Relaxed structures: Pbcn Mo2C(010) on R-3c Al2O3(01-12)

1 cell of Mo2C(010) on 1 of Al2O3(01-12), with [100] along [2-1-10]; the film is strained by +0.6% and −1.8% in the plane and +0.6% along its normal. The learned potential PET-MAD placed the film on the substrate, for up to three pairs of terminations. DFT then relaxed up to 6 Å on each side of the interface, with the rest of the substrate held and the rest of the film rigid, and the same atoms of each slab alone.

The interface (20 Al, 8 C, 16 Mo and 30 O atoms), relaxed in r2SCAN+rVV10:
74
Lattice="4.7491 0 0 0 5.1145 0 0 0 43.2" pbc="T T F"
O 3.141 1.017 7.366
O 3.983 3.575 7.368
Al 4.614 0.123 7.774
Al 2.51 2.68 7.775
O 0.93 1.597 8.28
O 1.445 4.154 8.281
Al 2.357 0.474 9.056
Al 0.019 3.032 9.056
O 3.11 2.291 9.505
O 4.014 4.849 9.506
O 1.638 0.562 10.782
O 0.736 3.118 10.782
Al 2.376 2.348 11.168
Al 4.748 4.905 11.169
O 3.829 1.233 11.876
O 3.295 3.791 11.876
Al 2.375 0.119 12.584
Al 0 2.676 12.584
O 1.647 1.909 12.939
O 0.727 4.466 12.939
O 3.102 0.206 14.284
O 4.022 2.763 14.284
Al 2.375 1.996 14.639
Al 0 4.553 14.639
O 0.92 0.881 15.347
O 1.454 3.438 15.347
Al 0 2.323 16.055
Al 2.375 4.881 16.055
O 3.102 1.556 16.411
O 4.022 4.114 16.411
O 0.727 2.411 17.756
O 1.647 4.968 17.756
Al 2.375 1.643 18.111
Al 0 4.201 18.111
O 3.83 0.528 18.818
O 3.294 3.086 18.815
Al 0.001 1.972 19.522
Al 2.375 4.523 19.534
O 1.646 1.205 19.89
O 0.727 3.76 19.895
O 4.027 2.052 21.212
O 3.094 4.604 21.228
Al 2.382 1.278 21.585
Al 4.731 3.848 21.598
O 0.922 0.168 22.322
O 1.45 2.722 22.344
Al 4.739 1.621 22.965
Al 2.354 4.199 23.105
O 3.149 0.821 23.3
O 3.983 3.35 23.364
C 1.47 4.585 25.035
Mo 2.651 1.082 25.329
Mo 0.138 3.125 25.32
Mo 0.157 0.427 26.577
C 1.415 2.09 26.604
Mo 2.656 3.777 26.659
Mo 2.559 1.246 28.23
Mo 0.292 2.948 28.213
C 3.822 4.668 28.169
Mo 0.265 0.393 29.693
C 3.806 2.092 29.679
Mo 2.596 3.802 29.689
Mo 2.643 1.23 31.223
Mo 0.216 2.956 31.223
C 1.428 4.651 31.224
Mo 0.21 0.386 32.7
C 1.428 2.091 32.693
Mo 2.647 3.797 32.701
Mo 2.535 1.22 34.282
Mo 0.319 2.961 34.279
C 3.802 4.647 34.3
Mo 0.313 0.564 35.509
Mo 2.539 3.614 35.506
C 3.806 2.092 35.855

The strained slab of Pbcn Mo2C(010) alone (8 C and 16 Mo atoms), relaxed in r2SCAN+rVV10:
24
Lattice="4.7491 0 0 0 5.1145 0 0 0 24" pbc="T T F"
C 1.445 4.676 6.632
Mo 2.72 1.093 6.952
Mo 0.171 3.145 6.952
C 1.445 2.119 8.148
Mo 0.176 0.436 8.157
Mo 2.715 3.802 8.157
C 3.82 4.677 9.729
Mo 2.571 1.274 9.769
Mo 0.319 2.965 9.768
Mo 0.28 0.414 11.239
C 3.82 2.12 11.223
Mo 2.611 3.826 11.239
Mo 2.66 1.256 12.775
Mo 0.233 2.982 12.775
C 1.445 4.677 12.776
C 1.445 2.118 14.245
Mo 0.227 0.412 14.252
Mo 2.663 3.823 14.253
Mo 2.552 1.246 15.834
Mo 0.336 2.988 15.831
C 3.819 4.673 15.852
Mo 0.33 0.59 17.061
Mo 2.556 3.64 17.058
C 3.823 2.118 17.407

The interface (20 Al, 8 C, 16 Mo and 30 O atoms), relaxed in r2SCAN+rVV10:
74
Lattice="4.7491 0 0 0 5.1145 0 0 0 43.2" pbc="T T F"
O 3.141 1.017 7.383
O 3.983 3.575 7.385
Al 4.614 0.123 7.792
Al 2.51 2.68 7.792
O 0.93 1.597 8.298
O 1.445 4.154 8.298
Al 2.357 0.474 9.073
Al 0.019 3.032 9.074
O 3.11 2.291 9.522
O 4.014 4.849 9.523
O 1.638 0.562 10.799
O 0.736 3.118 10.8
Al 2.376 2.348 11.185
Al 4.748 4.905 11.186
O 3.829 1.233 11.893
O 3.295 3.791 11.893
Al 2.375 0.119 12.601
Al 0 2.676 12.601
O 1.647 1.909 12.956
O 0.727 4.466 12.956
O 3.102 0.206 14.301
O 4.022 2.763 14.301
Al 2.375 1.996 14.657
Al 0 4.553 14.657
O 0.92 0.881 15.365
O 1.454 3.438 15.365
Al 0 2.323 16.073
Al 2.375 4.881 16.073
O 3.102 1.556 16.428
O 4.022 4.114 16.428
O 0.727 2.411 17.773
O 1.647 4.968 17.773
Al 2.375 1.643 18.128
Al 0 4.201 18.128
O 3.83 0.527 18.836
O 3.294 3.086 18.837
Al 2.373 4.529 19.542
Al 4.747 1.965 19.555
O 1.649 1.203 19.905
O 0.729 3.758 19.906
O 3.098 4.611 21.241
O 4.019 2.052 21.253
Al 2.383 1.286 21.611
Al 4.744 3.838 21.599
O 0.92 0.183 22.314
O 1.456 2.722 22.33
Al 2.376 4.166 22.987
Al 0.015 1.647 23.125
O 3.998 3.382 23.344
O 3.14 0.789 23.427
C 0.885 2.026 25.088
Mo 2.066 0.439 25.298
Mo 0.05 3.861 25.254
C 3.423 4.683 26.63
Mo 2.13 3.023 26.717
Mo 4.592 1.294 26.826
Mo 2.138 0.449 28.18
C 3.322 2.152 28.241
Mo 4.575 3.83 28.193
Mo 4.532 1.295 29.747
Mo 2.185 3.026 29.747
C 0.983 4.716 29.752
Mo 2.197 0.47 31.247
Mo 4.521 3.848 31.246
C 0.984 2.159 31.25
Mo 4.561 1.29 32.794
Mo 2.154 3.027 32.797
C 3.358 4.715 32.771
Mo 4.584 3.845 34.249
Mo 2.138 0.465 34.256
C 3.359 2.158 34.323
Mo 4.743 1.298 35.643
Mo 1.968 3.013 35.642
C 0.981 4.713 35.859

The strained slab of Pbcn Mo2C(010) alone (8 C and 16 Mo atoms), relaxed in r2SCAN+rVV10:
24
Lattice="4.7491 0 0 0 5.1145 0 0 0 24" pbc="T T F"
C 0.962 2.12 6.619
Mo 1.9 0.4 6.794
Mo 0.025 3.841 6.793
C 3.337 4.677 8.099
Mo 4.577 1.238 8.285
Mo 2.097 3.002 8.285
Mo 2.113 0.436 9.677
C 3.337 2.12 9.733
Mo 4.561 3.804 9.677
Mo 4.505 1.254 11.25
C 0.963 4.677 11.247
Mo 2.169 2.986 11.251
Mo 2.175 0.431 12.744
C 0.963 2.12 12.747
Mo 4.499 3.809 12.742
Mo 4.54 1.251 14.291
Mo 2.132 2.988 14.294
C 3.336 4.676 14.268
Mo 4.562 3.806 15.745
Mo 2.116 0.426 15.753
C 3.337 2.119 15.82
Mo 4.722 1.259 17.14
Mo 1.946 2.974 17.138
C 0.959 4.674 17.356
